Relaxed structures from a DFT study of gaseous InCl(NMe2); name: chloro(dimethylamido)indium

They can include metastable forms and fragments. An ion may have rearranged or come apart. Learned potentials proposed many of the starting structures.

The neutral form of InCl(NMe2) (2 C, 1 Cl, 6 H, 1 In and 1 N atoms, doublet), relaxed in ωB97X-D3(BJ):
11
pbc="F F F"
In -0.981 -0.601 2.698
Cl -2.643 -1.84 1.407
C 1.201 0.913 0.171
N 0.059 0.052 0.28
C -0.448 -0.404 -0.982
H 2.019 0.408 -0.361
H 0.951 1.812 -0.411
H 1.549 1.214 1.16
H -1.322 -1.034 -0.825
H -0.712 0.452 -1.619
H 0.328 -0.971 -1.517

The cation of InCl(NMe2) (2 C, 1 Cl, 6 H, 1 In and 1 N atoms, charge +1, singlet), relaxed in ωB97X-D3(BJ):
11
pbc="F F F"
In -1.73 -2.449 4.22
Cl -0.977 -1.552 1.981
C 0.753 1.441 -0.452
N 0.11 0.133 -0.328
C -0.162 -0.658 -1.28
H 1.679 1.427 0.123
H 0.96 1.651 -1.5
H 0.082 2.195 -0.039
H -0.157 -0.196 0.619
H 0.084 -0.39 -2.303
H -0.642 -1.603 -1.042

The anion of InCl(NMe2) (2 C, 1 Cl, 6 H, 1 In and 1 N atoms, charge -1, singlet), relaxed in ωB97X-D3(BJ):
11
pbc="F F F"
In -0.741 -0.42 2.292
Cl -2.671 -1.884 1.436
C 1.167 0.876 0.218
N 0.017 0.03 0.344
C -0.468 -0.403 -0.936
H 2.017 0.379 -0.294
H 0.961 1.799 -0.364
H 1.525 1.192 1.207
H -1.341 -1.047 -0.811
H -0.762 0.448 -1.585
H 0.296 -0.971 -1.507
